Relaxed crystal structures

LiNpN2 (I41/amd), relaxed in r2SCAN:
{"group": "I4_1/amd", "origin": 2, "cell": {"a": 4.373, "c": 10.88}, "sites": [["Li", "4a", 0, 0.75, 0.125], ["Np", "4b", 0, 0.25, 0.375], ["N", "8e", 0, 0.25, 0.1673]]}

Li3W2N4 (R-3m), relaxed in r2SCAN:
{"group": "R-3m", "cell": {"a": 2.936, "c": 33.019}, "sites": [["Li", "3a", 0, 0, 0], ["Li", "6c", 0, 0, 0.1436], ["W", "6c", 0, 0, 0.4118], ["N", "6c", 0, 0, 0.7094], ["N", "6c", 0, 0, 0.7848]]}

Li3W2N4 (R-3m), relaxed in r2SCAN:
{"group": "R-3m", "cell": {"a": 2.957, "c": 35.355}, "sites": [["Li", "3a", 0, 0, 0], ["Li", "6c", 0, 0, 0.8121], ["W", "6c", 0, 0, 0.4181], ["N", "6c", 0, 0, 0.0523], ["N", "6c", 0, 0, 0.1218]]}

Li3W2N4 (R-3m), relaxed in r2SCAN:
{"group": "R-3m", "cell": {"a": 2.925, "c": 38.192}, "sites": [["Li", "3a", 0, 0, 0], ["Li", "6c", 0, 0, 0.1253], ["W", "6c", 0, 0, 0.7345], ["N", "6c", 0, 0, 0.3702], ["N", "6c", 0, 0, 0.4351]]}

LiZr3N4 (R-3m), relaxed in r2SCAN:
{"group": "R-3m", "cell": {"a": 3.261, "c": 64.889}, "sites": [["Li", "3a", 0, 0, 0], ["Li", "3b", 0, 0, 0.5], ["Zr", "6c", 0, 0, 0.7044], ["Zr", "6c", 0, 0, 0.4137], ["Zr", "6c", 0, 0, 0.1231], ["N", "6c", 0, 0, 0.3558], ["N", "6c", 0, 0, 0.0601], ["N", "6c", 0, 0, 0.7673], ["N", "6c", 0, 0, 0.4711]]}

LiTh2N3 (R-3m), relaxed in r2SCAN:
{"group": "R-3m", "cell": {"a": 3.744, "c": 50.073}, "sites": [["Li", "3a", 0, 0, 0], ["Li", "3b", 0, 0, 0.5], ["Th", "6c", 0, 0, 0.3809], ["Th", "6c", 0, 0, 0.7773], ["N", "6c", 0, 0, 0.6953], ["N", "6c", 0, 0, 0.079], ["N", "6c", 0, 0, 0.4621]]}

Li7W4N8 (R-3m), relaxed in r2SCAN:
{"group": "R-3m", "cell": {"a": 2.946, "c": 67.551}, "sites": [["Li", "3a", 0, 0, 0], ["Li", "6c", 0, 0, 0.0696], ["Li", "6c", 0, 0, 0.7587], ["Li", "6c", 0, 0, 0.8222], ["W", "6c", 0, 0, 0.3716], ["W", "6c", 0, 0, 0.4573], ["N", "6c", 0, 0, 0.6876], ["N", "6c", 0, 0, 0.7245], ["N", "6c", 0, 0, 0.105], ["N", "6c", 0, 0, 0.1431]]}

Li7Mo4N8 (R-3m), relaxed in r2SCAN:
{"group": "R-3m", "cell": {"a": 2.945, "c": 67.442}, "sites": [["Li", "3a", 0, 0, 0], ["Li", "6c", 0, 0, 0.0695], ["Li", "6c", 0, 0, 0.7587], ["Li", "6c", 0, 0, 0.8221], ["Mo", "6c", 0, 0, 0.3715], ["Mo", "6c", 0, 0, 0.4573], ["N", "6c", 0, 0, 0.6875], ["N", "6c", 0, 0, 0.7242], ["N", "6c", 0, 0, 0.105], ["N", "6c", 0, 0, 0.143]]}

Li3Mo5N8 (P2/m), no spin, relaxed in r2SCAN:
{"group": "P2/m", "cell": {"a": 5.017, "b": 2.879, "c": 10.461, "beta": 91.86}, "sites": [["Mo", "1a", 0, 0, 0], ["Li", "1e", 0.5, 0.5, 0], ["Li", "1c", 0, 0, 0.5], ["Li", "1h", 0.5, 0.5, 0.5], ["Mo", "2m", 0.6496, 0, 0.2493], ["Mo", "2n", 0.1539, 0.5, 0.2492], ["N", "2m", 0.318, 0, 0.124], ["N", "2n", 0.8195, 0.5, 0.1217], ["N", "2m", 0.3273, 0, 0.3667], ["N", "2n", 0.8224, 0.5, 0.3658]]}
